Relaxed structures: P-3m1 HfSe2(0001) on P63mc ZnO(0001)A

3 cells of HfSe2(0001) on 4 of ZnO(0001)A, with [01-10] along [11-20]; the film is strained by −0.6% and −0.6% in the plane and +0.9% along its normal. The learned potential PET-MAD placed the film on the substrate, for up to three pairs of terminations. DFT then relaxed up to 6 Å on each side of the interface, with the rest of the substrate held and the rest of the film rigid, and the same atoms of each slab alone.

The interface (12 Hf, 36 O, 24 Se and 36 Zn atoms), relaxed in r2SCAN+rVV10:
108
Lattice="6.4641 0 0 -3.232 5.5981 0 0 0 60.48" pbc="T T F"
O 1.612 0.902 7.418
O -0.032 3.749 7.424
O 3.259 3.75 7.422
Zn -1.618 4.667 7.928
Zn 0.236 2.005 8
Zn 2.99 2.005 7.997
Zn 1.613 4.393 7.99
O -0.012 1.861 9.94
O 3.242 1.861 9.936
O 1.615 4.678 9.933
O -1.617 4.666 9.977
Zn 1.615 0.912 10.576
Zn 4.846 0.931 10.579
Zn -0.019 3.743 10.575
Zn 3.249 3.742 10.574
O 1.616 0.933 12.545
O 4.848 0.933 12.545
O 0 3.732 12.545
O 3.232 3.732 12.545
Zn 0 1.866 13.171
Zn 3.232 1.866 13.171
Zn -1.616 4.665 13.171
Zn 1.616 4.665 13.171
O 0 1.866 15.146
O 3.232 1.866 15.146
O -1.616 4.665 15.146
O 1.616 4.665 15.146
Zn 1.616 0.933 15.772
Zn 4.848 0.933 15.772
Zn 0 3.732 15.772
Zn 3.232 3.732 15.772
O 1.616 0.933 17.747
O 4.848 0.933 17.747
O 0 3.732 17.747
O 3.232 3.732 17.747
Zn 0 1.866 18.373
Zn 3.232 1.866 18.373
Zn -1.616 4.665 18.373
Zn 1.616 4.665 18.373
O 0 1.866 20.348
O 3.232 1.866 20.348
O -1.616 4.665 20.348
O 1.616 4.665 20.348
Zn 1.616 0.933 20.974
Zn 4.848 0.933 20.974
Zn 0 3.732 20.974
Zn 3.232 3.732 20.974
O 1.616 0.933 22.949
O 4.848 0.933 22.949
O 0 3.732 22.949
O 3.232 3.732 22.949
Zn 0 1.866 23.574
Zn 3.232 1.866 23.574
Zn -1.616 4.665 23.574
Zn 1.616 4.665 23.574
O 3.209 1.887 25.541
O -1.626 4.638 25.541
O 1.642 4.674 25.54
O -0.002 1.867 25.564
Zn 1.625 0.903 26.147
Zn 4.813 0.939 26.147
Zn 0.019 3.758 26.146
Zn 3.229 3.733 26.227
O 1.63 0.84 28.115
O 4.754 0.965 28.114
O 0.068 3.797 28.113
O 3.228 3.733 28.222
Zn -0.004 1.867 28.517
Zn 3.157 1.855 28.846
Zn -1.573 4.61 28.845
Zn 1.636 4.734 28.847
O -0.005 1.879 30.374
Se 2.611 1.867 31.31
Se -1.322 4.136 31.311
Se 1.917 5.2 31.31
Hf -0.008 1.871 32.203
Hf 3.228 0.005 33.081
Hf 3.223 3.74 33.084
Se 0.983 0.158 34.361
Se 4.478 1.871 34.361
Se 0.98 3.582 34.361
Se 5.368 0 37.487
Se 2.136 1.866 37.487
Se -1.096 3.732 37.487
Hf 3.217 0.002 39.055
Hf -0.015 1.868 39.055
Hf 3.217 3.734 39.055
Se 1.06 0.003 40.622
Se 4.292 1.869 40.622
Se 1.06 3.735 40.622
Se 5.368 0 43.734
Se 2.136 1.866 43.734
Se -1.096 3.732 43.734
Hf 3.217 0.002 45.302
Hf -0.015 1.868 45.302
Hf 3.217 3.734 45.302
Se 1.06 0.003 46.87
Se 4.292 1.869 46.87
Se 1.06 3.735 46.87
Se 5.365 0.003 49.956
Se 2.133 1.869 49.956
Se -1.099 3.735 49.956
Hf -0.019 1.863 51.517
Hf 3.213 3.729 51.517
Hf -0.019 5.595 51.517
Se 1.059 0.004 53.081
Se 4.291 1.87 53.081
Se 1.059 3.736 53.081

The strained slab of P-3m1 HfSe2(0001) alone (12 Hf and 24 Se atoms), relaxed in r2SCAN+rVV10:
36
Lattice="6.4641 0 0 -3.232 5.5981 0 0 0 35.84" pbc="T T F"
Se 5.356 0.002 7.011
Se 2.124 1.868 7.011
Se -1.108 3.734 7.011
Hf 3.204 0 8.575
Hf -0.028 1.866 8.575
Hf 3.204 3.732 8.575
Se 1.05 0.004 10.135
Se 4.282 1.87 10.135
Se 1.05 3.736 10.135
Se 2.128 1.863 13.235
Se -1.104 3.729 13.235
Se 2.128 5.595 13.235
Hf 3.21 0 14.803
Hf -0.023 1.866 14.803
Hf 3.21 3.732 14.803
Se 1.052 0 16.371
Se 4.284 1.866 16.371
Se 1.052 3.732 16.371
Se 2.128 1.863 19.483
Se -1.104 3.729 19.483
Se 2.128 5.595 19.483
Hf 3.21 0 21.051
Hf -0.023 1.866 21.051
Hf 3.21 3.732 21.051
Se 1.052 0 22.618
Se 4.284 1.866 22.618
Se 1.052 3.732 22.618
Se 5.358 0 25.704
Se 2.125 1.866 25.704
Se -1.107 3.732 25.704
Hf -0.026 1.861 27.266
Hf 3.206 3.727 27.266
Hf -0.026 5.593 27.266
Se 1.052 0.002 28.829
Se 4.284 1.868 28.829
Se 1.052 3.734 28.829

The interface (12 Hf, 36 O, 24 Se and 36 Zn atoms), relaxed in r2SCAN+rVV10:
108
Lattice="6.4641 0 0 -3.232 5.5981 0 0 0 60.48" pbc="T T F"
Zn -1.612 2.805 6.983
O 4.848 1.049 7.816
O -0.094 3.686 7.818
O 3.323 3.683 7.82
O 1.618 0.936 7.899
Zn 1.617 4.669 8.221
Zn 0.112 1.801 8.592
Zn 3.119 1.805 8.59
Zn -1.618 4.797 8.595
O 1.617 4.664 10.295
O -0.005 1.868 10.536
O 3.227 1.868 10.538
O -1.617 4.663 10.538
Zn 1.614 0.933 11.129
Zn 4.846 0.889 11.085
Zn 0.038 3.752 11.087
Zn 3.193 3.752 11.087
O 1.616 0.933 13.072
O 4.848 0.933 13.072
O 0 3.732 13.072
O 3.232 3.732 13.072
Zn 0 1.866 13.697
Zn 3.232 1.866 13.697
Zn -1.616 4.665 13.697
Zn 1.616 4.665 13.697
O 0 1.866 15.673
O 3.232 1.866 15.673
O -1.616 4.665 15.673
O 1.616 4.665 15.673
Zn 1.616 0.933 16.298
Zn 4.848 0.933 16.298
Zn 0 3.732 16.298
Zn 3.232 3.732 16.298
O 1.616 0.933 18.274
O 4.848 0.933 18.274
O 0 3.732 18.274
O 3.232 3.732 18.274
Zn 0 1.866 18.899
Zn 3.232 1.866 18.899
Zn -1.616 4.665 18.899
Zn 1.616 4.665 18.899
O 0 1.866 20.875
O 3.232 1.866 20.875
O -1.616 4.665 20.875
O 1.616 4.665 20.875
Zn 1.616 0.933 21.5
Zn 4.848 0.933 21.5
Zn 0 3.732 21.5
Zn 3.232 3.732 21.5
O 1.616 0.933 23.476
O 4.848 0.933 23.476
O 0 3.732 23.476
O 3.232 3.732 23.476
Zn 0 1.866 24.101
Zn 3.232 1.866 24.101
Zn -1.616 4.665 24.101
Zn 1.616 4.665 24.101
O 1.614 4.667 26.042
O 3.26 1.829 26.075
O 0.017 1.912 26.075
O -1.666 4.662 26.075
Zn 1.615 0.935 26.63
Zn 4.904 0.894 26.739
Zn 3.167 3.704 26.739
Zn 0.005 3.803 26.738
O 1.612 0.938 28.687
O 5.018 0.971 28.674
O 3.171 3.569 28.673
O -0.122 3.869 28.672
Zn 3.346 1.721 29.017
Zn 0.068 2.046 29.015
Zn -1.809 4.644 29.013
Se 3.721 0.962 31.692
Se 0.506 2.81 31.691
Se 3.744 4.699 31.69
Hf 1.581 4.689 33.242
Hf 1.579 0.957 33.297
Hf 4.812 2.825 33.264
Se 5.876 0.951 34.828
Se 2.657 2.839 34.828
Se -0.561 4.683 34.828
Se 3.726 0.958 37.919
Se 0.494 2.824 37.919
Se 3.726 4.69 37.919
Hf 1.575 0.96 39.487
Hf 4.807 2.826 39.487
Hf 1.575 4.692 39.487
Se 5.882 0.961 41.054
Se 2.65 2.827 41.054
Se -0.582 4.693 41.054
Se 3.726 0.958 44.166
Se 0.494 2.824 44.166
Se 3.726 4.69 44.166
Hf 1.575 0.96 45.734
Hf 4.807 2.826 45.734
Hf 1.575 4.692 45.734
Se 5.882 0.961 47.301
Se 2.65 2.827 47.301
Se -0.582 4.693 47.301
Se 3.723 0.961 50.387
Se 0.491 2.827 50.387
Se 3.723 4.693 50.387
Hf 1.571 0.955 51.949
Hf 4.803 2.821 51.949
Hf 1.571 4.687 51.949
Se 5.881 0.962 53.512
Se 2.649 2.828 53.512
Se -0.583 4.694 53.512
